Relaxed structures: P63/mmc Ti2AlC(0001) on I4/mcm CuAl2(110)

7 cells of Ti2AlC(0001) on 3 of CuAl2(110), with [1-540] along [1-13]; the film is strained by +4.9% and +2.8% in the plane and −1.9% along its normal. The learned potential PET-MAD placed the film on the substrate, for up to three pairs of terminations. DFT then relaxed up to 6 Å on each side of the interface, with the rest of the substrate held and the rest of the film rigid, and the same atoms of each slab alone.

The interface (50 Al, 14 C, 18 Cu and 28 Ti atoms), relaxed in r2SCAN+rVV10:
110
Lattice="7.1868 4.2355 0 -7.1868 4.2355 0 0 0 38.4" pbc="T T F"
Al -0.003 2.121 7.103
Al -2.399 6.357 7.103
Al 2.392 6.357 7.103
Cu -5.989 4.237 7.542
Cu -3.593 4.236 7.538
Cu -1.198 4.237 7.542
Cu 1.199 4.236 7.538
Cu 3.593 4.237 7.542
Cu 5.99 4.236 7.538
Al -2.396 2.119 8.251
Al 2.395 2.119 8.251
Al 0 6.355 8.251
Al -0.001 0.754 9.644
Al -4.793 3.489 9.643
Al -0.002 3.489 9.643
Al 4.79 3.489 9.643
Al -2.397 4.99 9.644
Al 2.394 4.99 9.644
Al -2.395 2.118 10.977
Al 2.396 2.118 10.977
Al 0 6.354 10.977
Cu -5.989 4.236 11.729
Cu -3.593 4.236 11.729
Cu -1.198 4.236 11.729
Cu 1.198 4.236 11.729
Cu 3.593 4.236 11.729
Cu 5.989 4.236 11.729
Al 0 2.118 12.499
Al -2.396 6.353 12.499
Al 2.396 6.353 12.499
Al -2.399 3.483 13.84
Al 2.414 3.45 13.839
Al -4.781 4.99 13.833
Al 0.021 4.988 13.835
Al -0.001 7.693 13.846
Al 4.798 5.01 13.855
Al 0.063 2.078 15.218
Al 2.389 6.332 15.234
Al -2.405 6.398 15.241
Cu 1.191 4.131 15.924
Cu -5.93 4.219 15.928
Cu -1.199 4.263 15.907
Cu 6.021 4.252 15.946
Cu 3.573 4.222 15.957
Cu -3.575 4.322 15.965
Al -2.403 2.128 16.618
Al 0.052 6.336 16.792
Al 2.394 2.093 17.536
Al -4.499 3.236 18.023
Al -0.33 3.365 18.018
Al -2.269 5.403 17.998
Al 0.287 0.311 18.098
Al 4.803 4.007 18.097
Al 2.032 4.794 18.064
Ti 0.018 6.341 20.068
Ti 4.061 2.684 20.242
Ti -1.037 0.935 20.271
Ti 1.081 3.282 20.254
Ti -2.062 3.892 20.255
Ti -5.113 4.577 20.259
Ti 3.135 5.752 20.252
C -0.319 4.532 21.296
C 1.71 6.953 21.299
C -1.357 7.536 21.294
C 0.69 1.498 21.375
C -2.387 2.11 21.371
C 2.757 3.931 21.372
C -3.399 5.122 21.375
Ti 1.37 5.151 22.43
Ti -1.668 5.743 22.43
Ti 0.346 8.128 22.436
Ti 2.414 2.103 22.491
Ti -0.662 2.729 22.473
Ti -3.763 3.317 22.474
Ti 4.475 4.509 22.469
Al -1.009 0.917 24.703
Al 4.124 2.732 24.703
Al 1.044 3.338 24.703
Al -2.036 3.943 24.703
Al -5.116 4.548 24.703
Al 3.097 5.758 24.703
Al 0.017 6.363 24.703
Ti 2.411 2.12 26.913
Ti -0.669 2.725 26.913
Ti -3.75 3.33 26.913
Ti 4.464 4.54 26.913
Ti 1.384 5.145 26.913
Ti -1.696 5.75 26.913
Ti 0.357 8.171 26.913
C 0.7 1.516 28.036
C -2.38 2.121 28.036
C 2.753 3.937 28.036
C -0.327 4.542 28.036
C -3.407 5.147 28.036
C 1.727 6.962 28.036
C -1.353 7.567 28.036
Ti -1.011 0.911 29.166
Ti 4.122 2.726 29.166
Ti 1.042 3.331 29.166
Ti -2.038 3.936 29.166
Ti -5.118 4.542 29.166
Ti 3.095 5.752 29.166
Ti 0.015 6.357 29.166
Al 2.414 2.116 31.352
Al -0.666 2.721 31.352
Al -3.746 3.326 31.352
Al 4.467 4.536 31.352
Al 1.387 5.141 31.352
Al -1.693 5.747 31.352
Al 0.36 8.167 31.352

The strained slab of P63/mmc Ti2AlC(0001) alone (14 Al, 14 C and 28 Ti atoms), relaxed in r2SCAN+rVV10:
56
Lattice="7.1868 4.2355 0 -7.1868 4.2355 0 0 0 25.6" pbc="T T F"
Ti -1.019 0.875 7.231
Ti 4.114 2.689 7.231
Ti 1.034 3.295 7.231
Ti -2.046 3.899 7.231
Ti -5.126 4.504 7.232
Ti 3.088 5.715 7.231
Ti 0.007 6.32 7.231
C 0.692 1.481 8.288
C -2.388 2.085 8.289
C 2.745 3.901 8.289
C -0.335 4.506 8.288
C -3.415 5.111 8.289
C 1.718 6.926 8.288
C -1.362 7.531 8.288
Ti 2.402 2.086 9.446
Ti -0.678 2.691 9.446
Ti -3.758 3.296 9.446
Ti 4.456 4.506 9.446
Ti 1.375 5.111 9.446
Ti -1.705 5.716 9.446
Ti 0.349 8.136 9.446
Al -1.014 0.897 11.673
Al 4.119 2.713 11.673
Al 1.039 3.318 11.673
Al -2.041 3.923 11.673
Al -5.121 4.528 11.673
Al 3.093 5.738 11.673
Al 0.012 6.343 11.673
Ti 2.406 2.1 13.884
Ti -0.674 2.705 13.884
Ti -3.754 3.31 13.884
Ti 4.459 4.52 13.884
Ti 1.379 5.125 13.884
Ti -1.701 5.731 13.884
Ti 0.352 8.151 13.884
C 0.695 1.496 15.007
C -2.385 2.102 15.007
C 2.749 3.917 15.007
C -0.331 4.522 15.007
C -3.411 5.127 15.007
C 1.722 6.942 15.007
C -1.358 7.547 15.007
Ti -1.016 0.891 16.136
Ti 4.117 2.707 16.136
Ti 1.037 3.312 16.136
Ti -2.043 3.917 16.136
Ti -5.123 4.522 16.136
Ti 3.091 5.732 16.136
Ti 0.011 6.337 16.136
Al 2.409 2.096 18.322
Al -0.671 2.701 18.322
Al -3.751 3.306 18.322
Al 4.462 4.516 18.322
Al 1.382 5.122 18.322
Al -1.698 5.727 18.322
Al 0.356 8.147 18.322

The interface (50 Al, 14 C, 18 Cu and 28 Ti atoms), relaxed in r2SCAN+rVV10:
110
Lattice="7.1868 4.2355 0 -7.1868 4.2355 0 0 0 38.4" pbc="T T F"
Al -0.008 0.748 7.176
Al -4.796 3.498 7.174
Al -0.005 3.498 7.174
Al 4.786 3.497 7.174
Al -2.404 4.984 7.176
Al 2.387 4.984 7.176
Al -2.4 2.121 8.425
Al 2.391 2.121 8.425
Al -0.004 6.357 8.425
Cu -5.992 4.241 9.31
Cu -3.597 4.24 9.312
Cu -1.201 4.241 9.31
Cu 1.194 4.24 9.312
Cu 3.59 4.241 9.31
Cu 5.985 4.24 9.312
Al -0.005 2.123 10.013
Al -2.401 6.359 10.013
Al 2.39 6.359 10.013
Al -2.398 3.469 11.406
Al 2.393 3.469 11.406
Al -4.794 5.017 11.409
Al -0.003 5.017 11.409
Al 4.788 5.017 11.409
Al -0.002 7.705 11.406
Al 0 2.118 12.733
Al -2.396 6.353 12.733
Al 2.396 6.353 12.733
Cu -5.972 4.231 13.525
Cu -1.198 4.24 13.514
Cu 1.198 4.225 13.53
Cu 3.576 4.234 13.518
Cu 5.993 4.229 13.514
Cu -3.599 4.256 13.528
Al -2.406 2.124 14.198
Al 0.017 6.348 14.258
Al 2.386 2.119 14.399
Al 4.754 3.436 15.538
Al 0.05 0.788 15.559
Al -2.405 4.921 15.646
Al -4.788 3.538 15.715
Al 0.011 3.543 15.658
Al 2.397 4.929 15.694
Al -2.484 2.179 16.817
Al 0.133 6.278 16.918
Al 2.383 2.09 17.208
Cu 6.002 4.226 17.47
Cu -1.201 4.242 17.822
Cu 3.67 4.206 17.8
Cu -6.041 4.228 17.928
Cu -3.598 4.269 17.948
Al -0.211 2.067 18.025
Cu 1.224 4.153 17.977
Al -2.208 6.401 17.998
Al 2.45 6.313 18.178
Ti -2.18 2.889 20.124
Ti -0.061 5.327 20.144
Ti 6.085 4.131 20.165
Ti 0.982 2.323 20.266
Ti -5.208 3.536 20.318
Ti 2.943 4.706 20.277
Ti -3.223 5.893 20.293
C 0.583 0.497 21.345
C -0.442 3.524 21.279
C 4.702 5.321 21.271
C -1.46 6.529 21.276
C 2.65 2.909 21.364
C -3.494 4.09 21.355
C 1.602 5.937 21.364
Ti -0.792 1.713 22.417
Ti 4.386 3.518 22.435
Ti -1.777 4.708 22.424
Ti 0.222 7.136 22.441
Ti -3.836 2.286 22.458
Ti 1.252 4.127 22.461
Ti -4.881 5.325 22.488
Al 0.936 2.322 24.692
Al -2.144 2.927 24.692
Al -5.224 3.532 24.692
Al 6.07 4.137 24.692
Al 2.99 4.742 24.692
Al -0.09 5.347 24.692
Al -3.171 5.952 24.692
Ti -0.777 1.709 26.902
Ti -3.857 2.314 26.902
Ti 4.356 3.524 26.902
Ti 1.276 4.129 26.902
Ti -1.804 4.734 26.902
Ti -4.884 5.34 26.902
Ti 0.249 7.155 26.902
C 0.592 0.5 28.025
C 2.646 2.921 28.025
C -0.434 3.526 28.025
C -3.514 4.131 28.025
C 4.699 5.341 28.025
C 1.619 5.946 28.025
C -1.461 6.551 28.025
Ti 0.934 2.316 29.154
Ti -2.146 2.921 29.154
Ti -5.226 3.526 29.154
Ti 6.068 4.131 29.154
Ti 2.988 4.736 29.154
Ti -0.092 5.341 29.154
Ti -3.172 5.946 29.154
Al -0.774 1.705 31.34
Al -3.854 2.31 31.34
Al 4.359 3.521 31.34
Al 1.279 4.125 31.34
Al -1.801 4.731 31.34
Al -4.881 5.336 31.34
Al 0.253 7.151 31.34

The interface (50 Al, 14 C, 18 Cu and 28 Ti atoms), relaxed in r2SCAN+rVV10:
110
Lattice="7.1868 4.2355 0 -7.1868 4.2355 0 0 0 38.4" pbc="T T F"
Al -0.008 0.748 7.29
Al -4.796 3.498 7.288
Al -0.005 3.498 7.288
Al 4.786 3.497 7.288
Al -2.404 4.984 7.29
Al 2.387 4.984 7.29
Al -2.4 2.121 8.539
Al 2.391 2.121 8.539
Al -0.004 6.357 8.539
Cu -5.992 4.241 9.424
Cu -3.597 4.24 9.427
Cu -1.201 4.241 9.424
Cu 1.194 4.24 9.427
Cu 3.59 4.241 9.424
Cu 5.985 4.24 9.427
Al -0.005 2.123 10.127
Al -2.401 6.359 10.127
Al 2.39 6.359 10.127
Al -2.398 3.469 11.52
Al 2.393 3.469 11.52
Al -4.794 5.017 11.523
Al -0.003 5.017 11.523
Al 4.788 5.017 11.523
Al -0.002 7.705 11.52
Al 0 2.118 12.847
Al -2.396 6.353 12.847
Al 2.396 6.353 12.847
Cu -3.598 4.238 13.634
Cu -1.2 4.239 13.638
Cu 1.195 4.224 13.643
Cu 3.603 4.24 13.618
Cu 5.997 4.25 13.631
Cu -5.994 4.232 13.655
Al -2.372 2.128 14.35
Al 2.411 2.112 14.387
Al -0.041 6.355 14.38
Al 4.822 3.471 15.72
Al -4.785 3.571 15.739
Al 2.387 4.976 15.659
Al 0.005 0.746 15.789
Al -0.024 3.475 15.763
Al -2.381 4.989 15.771
Al -2.303 2.155 17.013
Al 2.394 2.105 17.086
Al -0.138 6.354 17.09
Cu 3.61 4.229 17.729
Cu 1.18 4.222 17.866
Cu 5.987 4.264 17.893
Al 2.402 6.291 17.912
Cu -5.999 4.201 18.041
Cu -3.61 4.259 17.953
Cu -1.231 4.276 17.98
Al 0.018 2.147 18.494
Al -2.513 6.495 18.703
Al 2.784 4.198 20.046
Al 5.18 5.369 20.029
Al -0.329 7.418 20.045
Al 2.143 1.399 20.065
Al 0.094 4.541 20.135
Al -2.598 4.337 20.219
Al -4.843 2.859 20.28
Ti -2.35 6.761 22.171
Ti -0.25 0.712 22.286
Ti 1.733 3.12 22.315
Ti 3.786 5.597 22.313
Ti 0.761 6.147 22.311
Ti -1.297 3.705 22.388
Ti -4.367 4.352 22.395
C 3.152 1.943 23.41
C 0.064 2.507 23.435
C 5.189 4.337 23.364
C 2.106 4.941 23.437
C -0.98 5.563 23.391
C -3.019 3.131 23.487
C -6.111 3.739 23.451
Ti -1.655 1.889 24.544
Ti 3.491 3.733 24.506
Ti 0.395 4.35 24.55
Ti -2.663 4.982 24.545
Ti -0.652 7.368 24.506
Ti 1.422 1.32 24.552
Ti 2.44 6.756 24.566
Al -0.296 0.702 26.792
Al 1.758 3.122 26.792
Al -1.322 3.727 26.792
Al -4.402 4.332 26.792
Al 3.811 5.543 26.792
Al 0.731 6.148 26.792
Al -2.349 6.753 26.792
Ti 1.421 1.313 29.003
Ti -1.659 1.919 29.003
Ti 3.474 3.734 29.003
Ti 0.394 4.339 29.003
Ti -2.686 4.944 29.003
Ti 2.447 6.759 29.003
Ti -0.633 7.364 29.003
C 3.132 1.919 30.147
C 0.052 2.524 30.147
C -3.028 3.129 30.147
C -6.108 3.734 30.147
C 5.186 4.339 30.147
C 2.106 4.944 30.147
C -0.975 5.549 30.147
Ti -0.288 0.71 31.191
Ti 1.765 3.13 31.191
Ti -1.315 3.736 31.191
Ti -4.395 4.341 31.191
Ti 3.818 5.551 31.191
Ti 0.738 6.156 31.191
Ti -2.342 6.761 31.191

The strained slab of P63/mmc Ti2AlC(0001) alone (14 Al, 14 C and 28 Ti atoms), relaxed in r2SCAN+rVV10:
56
Lattice="7.1868 4.2355 0 -7.1868 4.2355 0 0 0 25.6" pbc="T T F"
Al 1.427 1.349 7.255
Al -1.654 1.955 7.255
Al 3.48 3.769 7.255
Al 0.4 4.375 7.255
Al -2.68 4.979 7.255
Al 2.454 6.796 7.255
Al -0.626 7.4 7.255
Ti -0.281 0.732 9.424
Ti 1.773 3.152 9.425
Ti -1.307 3.757 9.425
Ti -4.387 4.362 9.425
Ti 3.826 5.572 9.425
Ti 0.746 6.177 9.425
Ti -2.334 6.782 9.425
C 3.137 1.943 10.565
C 0.057 2.548 10.565
C -3.024 3.153 10.566
C -6.104 3.758 10.565
C 5.19 4.363 10.565
C 2.11 4.968 10.565
C -0.97 5.573 10.565
Ti 1.422 1.338 11.669
Ti -1.658 1.943 11.669
Ti 3.475 3.758 11.669
Ti 0.395 4.363 11.669
Ti -2.685 4.968 11.669
Ti 2.449 6.784 11.669
Ti -0.632 7.389 11.669
Al -0.295 0.722 13.926
Al 1.759 3.143 13.926
Al -1.321 3.748 13.926
Al -4.401 4.353 13.926
Al 3.812 5.563 13.926
Al 0.732 6.168 13.926
Al -2.348 6.773 13.926
Ti 1.422 1.334 16.137
Ti -1.658 1.939 16.137
Ti 3.475 3.754 16.137
Ti 0.395 4.359 16.137
Ti -2.685 4.965 16.137
Ti 2.449 6.78 16.137
Ti -0.632 7.385 16.137
C 3.133 1.939 17.281
C 0.053 2.545 17.281
C -3.027 3.15 17.281
C -6.107 3.755 17.281
C 5.186 4.36 17.281
C 2.107 4.965 17.281
C -0.974 5.57 17.281
Ti -0.288 0.731 18.325
Ti 1.766 3.151 18.325
Ti -1.314 3.756 18.325
Ti -4.394 4.361 18.325
Ti 3.819 5.571 18.325
Ti 0.739 6.176 18.325
Ti -2.341 6.782 18.325
